Relaxed surfaces of FeNi7 (Fm-3m)

Miller indices refer to the conventional cell with roughly a = 7.1 Å. A slab's termination, or an adsorbate's site, needn't be the most stable one. Unless it was free, the lattice is the bulk crystal's, which may come from another functional.

A (111) slab (3 Fe and 21 Ni atoms, net moment 24.6 μB), relaxed in r2SCAN with the first 8 atoms held:
24
Lattice="4.9437 0 0 -2.4718 4.2813 0 0 0 24.2312" pbc="T T F"
Ni 1.236 0.714 11.106
Ni 3.708 0.714 11.106
Fe 0 2.854 11.106
Ni 2.472 2.854 11.106
Ni 0 0 13.125
Ni 2.472 0 13.125
Ni -1.236 2.141 13.125
Ni 1.236 2.141 13.125
Fe 0 0 7.027
Ni 2.472 0.008 7.118
Ni 1.243 2.136 7.118
Ni 3.7 2.136 7.118
Ni 0 1.422 9.092
Ni 2.472 1.427 9.062
Ni -1.241 3.571 9.092
Ni 1.241 3.571 9.092
Ni 0 1.426 15.136
Ni -1.237 3.569 15.136
Ni 1.237 3.569 15.136
Fe 2.472 1.427 15.161
Ni 1.231 0.71 17.129
Ni 3.713 0.71 17.129
Ni 0 2.854 17.116
Ni 2.472 2.86 17.129

A (100) slab (3 Fe and 21 Ni atoms, net moment 24.9 μB), relaxed in r2SCAN with the first 8 atoms held:
24
Lattice="4.9437 0 0 0 4.9437 0 0 0 22.8793" pbc="T T F"
Ni 1.236 1.236 10.566
Ni 3.708 1.236 10.566
Ni 1.236 3.708 10.566
Ni 3.708 3.708 10.566
Fe 0 0 12.314
Ni 2.472 0 12.314
Ni 0 2.472 12.314
Ni 2.472 2.472 12.314
Ni 1.242 1.242 7.136
Ni 3.702 1.242 7.136
Ni 1.242 3.702 7.136
Ni 3.702 3.702 7.136
Ni 0 0 8.786
Ni 2.472 0 8.811
Ni 0 2.472 8.811
Fe 2.472 2.472 8.786
Ni 1.242 1.242 14.076
Ni 3.701 1.242 14.076
Ni 1.242 3.701 14.076
Ni 3.701 3.701 14.076
Ni 0 0 15.749
Ni 2.472 0 15.741
Ni 0 2.472 15.741
Fe 2.472 2.472 15.869

A (331) slab (7 Fe and 49 Ni atoms, net moment 58.2 μB), relaxed in r2SCAN with the first 24 atoms held:
56
Lattice="4.9437 0 0 2.4718 10.7745 0 0 0 24.5656" pbc="T T F"
Fe 2.472 5.104 10.278
Ni 4.944 5.104 10.278
Ni 3.708 10.491 10.278
Ni 6.18 10.491 10.278
Ni 2.472 1.701 11.08
Ni 4.944 1.701 11.08
Ni 3.708 7.088 11.08
Ni 6.18 7.088 11.08
Ni 1.236 3.686 11.882
Ni 3.708 3.686 11.882
Ni 2.472 9.073 11.882
Fe 4.944 9.073 11.882
Ni 1.236 0.284 12.684
Ni 3.708 0.284 12.684
Ni 2.472 5.671 12.684
Ni 4.944 5.671 12.684
Ni 2.472 2.268 13.486
Fe 4.944 2.268 13.486
Ni 3.708 7.656 13.486
Ni 6.18 7.656 13.486
Ni 1.236 4.253 14.288
Ni 3.708 4.253 14.288
Ni 2.472 9.64 14.288
Ni 4.944 9.64 14.288
Fe 4.944 7.923 7.142
Ni 1.236 2.575 7.18
Ni 3.708 2.575 7.18
Ni 2.472 7.945 7.207
Ni 2.472 4.531 7.897
Ni 4.944 4.507 7.884
Ni 3.709 9.898 7.892
Ni 6.178 9.898 7.892
Fe 4.944 1.096 8.609
Ni 3.717 6.48 8.644
Ni 6.17 6.48 8.644
Ni 2.472 1.104 8.651
Ni 1.236 3.105 9.49
Ni 3.708 3.105 9.49
Ni 2.472 8.502 9.467
Ni 4.944 8.483 9.464
Ni 1.242 0.859 15.082
Ni 3.701 0.859 15.082
Fe 2.472 6.239 15.101
Ni 4.944 6.241 15.091
Ni 2.472 2.862 15.924
Ni 4.944 2.868 15.897
Ni 3.706 8.273 15.911
Ni 6.182 8.273 15.911
Ni 2.472 10.221 16.646
Ni 1.23 4.815 16.692
Ni 3.714 4.815 16.692
Fe 4.944 10.211 16.751
Ni 4.944 6.786 17.344
Ni 1.238 1.415 17.381
Ni 3.705 1.415 17.381
Ni 2.472 6.798 17.38

A (110) slab (5 Fe and 35 Ni atoms, net moment 41.5 μB), relaxed in r2SCAN:
40
Lattice="4.9437 0 0 0 6.9914 0 0 0 26.4992" pbc="T T F"
Ni 1.238 1.741 7.215
Ni 3.705 1.741 7.215
Ni 2.472 0.007 8.338
Ni 0 3.502 8.347
Fe 2.472 3.545 8.258
Ni 0 6.979 8.34
Ni 1.236 5.238 9.51
Ni 3.708 5.238 9.51
Ni 1.24 1.75 9.558
Ni 3.703 1.75 9.558
Ni 0 3.5 10.774
Ni 2.472 3.503 10.76
Fe 0 6.97 10.779
Ni 2.472 6.978 10.796
Ni 1.234 1.749 12.01
Ni 3.71 1.749 12.01
Ni 1.238 5.238 12.018
Ni 3.705 5.238 12.018
Ni 0 0.001 13.25
Ni 2.472 0.011 13.25
Ni 0 3.494 13.25
Fe 2.472 3.489 13.25
Ni 1.234 1.749 14.49
Ni 3.71 1.749 14.49
Ni 1.238 5.238 14.482
Ni 3.705 5.238 14.482
Ni 0 3.5 15.725
Ni 2.472 3.503 15.74
Fe 0 6.97 15.721
Ni 2.472 6.978 15.703
Ni 1.24 1.75 16.941
Ni 3.703 1.75 16.941
Ni 1.236 5.238 16.989
Ni 3.708 5.238 16.989
Ni 2.472 0.007 18.161
Ni 0 3.502 18.152
Fe 2.472 3.545 18.241
Ni 0 6.979 18.159
Ni 1.238 1.741 19.284
Ni 3.705 1.741 19.284
